Relaxed point defects in InAlP2 (I-42d)

Each is one defect in a periodic cell, named by the atoms that it adds and removes. Nearby atoms may have rearranged, and its site needn't be the most stable one. Unless it was free, the lattice is the bulk crystal's, which may come from another functional.

One In vacancy (Al16In15P32, net moment 3 μB), relaxed in r2SCAN+rVV10:
63
Lattice="-11.3501 0 0 0 -11.3501 0 17.0252 17.0252 11.2968" pbc="T T T"
Al -2.817 -8.528 0.026
In -5.675 -5.675 0
In 0 -5.675 0
Al -8.533 -2.822 0.026
In -5.675 0 0
P -7.262 -7.11 1.409
P -1.571 -7.085 1.421
P 1.571 -4.265 1.421
P -4.088 -4.24 1.409
P -7.236 -1.423 1.42
P -1.546 -1.385 1.355
P -4.114 1.423 1.42
P 1.546 1.385 1.355
Al -2.829 -5.662 2.828
Al 2.829 -5.688 2.828
In -5.667 -2.837 2.833
In 0.004 -2.796 2.783
Al -2.813 0.009 2.795
Al 2.813 -0.009 2.795
In -5.684 2.837 2.833
In -0.004 2.796 2.783
P -1.404 -4.386 4.227
P 4.257 -4.419 4.231
P -4.237 -1.258 4.23
P 1.422 -1.266 4.238
P -1.422 1.266 4.238
P 4.237 1.258 4.23
P -4.257 4.419 4.231
P 1.404 4.386 4.227
Al 0 0 5.645
Al 5.675 0 5.648
In -2.84 2.844 5.644
Al 0 5.675 5.648
In 2.84 8.506 5.644
In 2.831 2.835 5.653
Al 5.675 5.675 5.652
In 8.519 8.515 5.653
P 1.256 1.418 7.066
P 6.933 1.438 7.066
P 4.409 4.253 7.058
P 10.061 4.271 7.07
P 1.289 7.079 7.07
P 6.941 7.097 7.058
P 4.417 9.912 7.066
P 10.094 9.933 7.066
Al 11.337 2.846 8.469
Al 5.667 2.862 8.502
In 2.879 5.671 8.514
In 8.471 5.679 8.514
Al 5.684 8.488 8.502
Al 11.363 8.505 8.469
In 2.838 11.342 8.464
In 8.512 11.359 8.464
P 7.06 4.129 9.942
P 12.761 4.104 9.875
P 4.29 7.221 9.942
P 9.94 7.246 9.875
P 7.098 9.789 9.877
P 12.785 9.763 9.887
P 4.252 12.911 9.877
P 9.915 12.937 9.887
Al 8.497 8.492 11.27
Al 14.203 14.208 11.27
